Crystal record: Mg3HgRhNi (C2)

This crystal was built from Mg4RhNi (I422; itself a constructed crystal) by replacing 25% of the Mg by Hg in an ordered pattern.

How was it computed?
We optimised the atoms and lattice with plane-wave PBEsol, keeping the symmetry. For comparison we relaxed it with the hybrid HISS, the machine-learned potential PET-OMat-S and r2SCAN.

Computing times, on virtual CPUs of a shared AMD EPYC server
Method | k-points | One run
PBEsol | 9×9×9 | 2.5 min on 1 CPU
r2SCAN | 9×9×9 | 2.3 min on 1 CPU
HISS | 7×7×7 | 2.1 min on 4 CPUs
PET-OMat-S | n/a | under 1 s on 1 CPU
One run is the wall time to compute the 6-atom cell from scratch, at fixed geometry with those k-points, plus any analysis of its bands, orbitals and charges, which differs between methods.

The properties listed below are for a state with no moment on Ni. HISS tends to make a metal's bands too wide and its moments too large, so a GGA is often nearer to measurement. HISS is a doubly range-separated hybrid on PBE, with exact exchange only at middle range. The density of states is a broadened average over interpolated bands, and can be 20% or more from the value at the Fermi level itself.

What does the calculation predict?
Property | Method and value
Formation energy (eV/atom) | PBEsol gives −0.248, PET-OMat-S gives −0.244, r2SCAN gives −0.229
Volume per atom (Å³) | PBEsol gives 17.57, HISS gives 17.85, PET-OMat-S gives 18.30, r2SCAN gives 17.92
Bulk modulus (GPa) | PBEsol gives 67, PET-OMat-S gives 53, r2SCAN gives 52
Density of states within 0.4 eV of E_F (states/eV per atom) | PBEsol gives 0.47, HISS gives 0.28, r2SCAN gives 0.42
Shear modulus (GPa) | PBEsol gives 27, PET-OMat-S gives 26, r2SCAN gives 29
Debye temperature from elasticity (K) | PBEsol gives 257, PET-OMat-S gives 251, r2SCAN gives 261

It has no band gap in PBEsol. It has none in HISS either.

What is known of its stability?
At 0 K, PBEsol finds no imaginary vibration at the zone centre. Its PBEsol energy of mixing from Mg4RhNi and Hg4RhNi in the I422 structure is −55 meV/atom.

Where are the atoms?
The crystal is monoclinic, C2 (No. 5), with a = 5.501 Å, b = 8.556 Å, c = 5.141 Å, β = 119.4°. Its sites are Hg 2b (0, 0.059, 1/2); Mg 4c (0.310, 0.253, 0.135), 2b (0, 0.427, 1/2); Ni 2a (0, 0.003, 0); Rh 2a (0, 0.505, 0).